Relaxed surfaces of BeHgTe2 (P-4m2)

Miller indices refer to the conventional cell with roughly a = 4.3 Å, c = 6.2 Å. A slab's termination, or an adsorbate's site, needn't be the most stable one. Unless it was free, the lattice is the bulk crystal's, which may come from another functional.

A (112) slab (7 Be, 7 Hg and 14 Te atoms), relaxed in r2SCAN+rVV10:
28
Lattice="5.9935 0 0 0 8.6581 0 0 0 27.5983" pbc="T T F"
Te 1.719 8.521 6.946
Te 1.259 4.728 7.34
Hg 2.576 2.347 7.74
Be 2.692 6.566 7.932
Hg 0.156 0.235 9.249
Te 4.59 6.528 9.37
Be 0.05 4.523 9.469
Te 4.577 2.536 9.664
Te 1.585 4.409 11.44
Be 3.08 2.417 11.656
Hg 3.008 6.81 11.685
Te 1.513 0.487 11.776
Te 4.568 2.345 13.625
Be 0.05 0.36 13.799
Hg 0.111 4.689 13.799
Te 4.568 7.034 13.973
Te 1.513 0.233 15.823
Hg 3.008 2.569 15.914
Be 3.08 6.961 15.942
Te 1.585 4.969 16.158
Te 4.577 6.842 17.934
Be 0.05 4.855 18.129
Te 4.59 2.85 18.229
Hg 0.156 0.485 18.349
Be 2.692 2.813 19.667
Hg 2.576 7.032 19.858
Te 1.259 4.65 20.258
Te 1.719 0.858 20.652

A (100) slab (4 Be, 4 Hg and 8 Te atoms), relaxed in r2SCAN+rVV10 with the first 8 atoms held:
16
Lattice="4.2381 0 0 0 6.2483 0 0 0 29.0932" pbc="T T F"
Be 0 0 11.368
Te 2.119 1.3 11.368
Hg 2.119 3.124 13.487
Te 0 4.948 13.487
Be 0 0 15.606
Te 2.119 1.3 15.606
Hg 2.119 3.124 17.725
Te 0 4.948 17.725
Te 2.119 1.281 6.854
Be 0 0.336 7.651
Hg 2.119 2.993 9.08
Te 0 4.871 9.327
Te 2.119 1.278 19.858
Be 0 6.212 19.885
Hg 2.119 3.504 21.405
Te 0 5.105 22.042

A (210) slab (7 Be, 7 Hg and 14 Te atoms), relaxed in r2SCAN+rVV10 with the first 12 atoms held:
28
Lattice="6.2483 0 0 0 9.4766 0 0 0 28.4749" pbc="T T F"
Te 1.3 0 11.868
Hg 3.124 4.738 11.868
Te 4.948 2.843 12.816
Be 0 7.581 12.816
Hg 3.124 0.948 13.764
Te 1.3 5.686 13.764
Be 0 3.791 14.711
Te 4.948 8.529 14.711
Te 1.3 1.895 15.659
Hg 3.124 6.634 15.659
Be 0 0 16.607
Te 4.948 4.738 16.607
Te 1.316 7.163 7.966
Te 4.991 1.02 8.953
Be 5.867 8.314 9.136
Hg 2.784 8.974 9.54
Be 0.588 5.619 9.649
Te 1.523 3.482 9.831
Be 6.235 1.91 10.948
Te 5.037 6.708 10.868
Hg 3.136 2.723 17.603
Te 1.316 7.571 17.615
Te 5.085 0.969 18.514
Be 0.071 5.587 18.503
Hg 3.589 8.233 18.983
Te 1.181 3.621 19.52
Hg 3.214 5.027 20.349
Te 5.288 6.612 20.533

A (110) slab (5 Be, 5 Hg and 10 Te atoms), relaxed in r2SCAN+rVV10 with the first 10 atoms held:
20
Lattice="5.9935 0 0 0 6.2483 0 0 0 29.2438" pbc="T T F"
Te 1.498 1.3 11.625
Te 4.495 4.948 11.625
Be 2.997 0 13.124
Hg 0 3.124 13.124
Te 4.495 1.3 14.622
Te 1.498 4.948 14.622
Be 0 0 16.12
Hg 2.997 3.124 16.12
Te 1.498 1.3 17.619
Te 4.495 4.948 17.619
Hg 0 3.124 8.207
Te 4.417 1.089 8.545
Te 1.576 5.159 8.545
Hg 2.997 3.124 10.049
Be 0 0 10.147
Be 2.997 0 19.089
Hg 0 3.124 19.208
Be 0 0 20.579
Te 4.239 1.43 20.71
Te 1.754 4.819 20.71
